Relaxed crystal structures

Hf2Zr2N3 (R-3m), relaxed in r2SCAN:
{"group": "R-3m", "cell": {"a": 3.235, "c": 31.311}, "sites": [["Hf", "6c", 0, 0, 0.1256], ["Zr", "6c", 0, 0, 0.2901], ["N", "3a", 0, 0, 0], ["N", "6c", 0, 0, 0.4183]]}
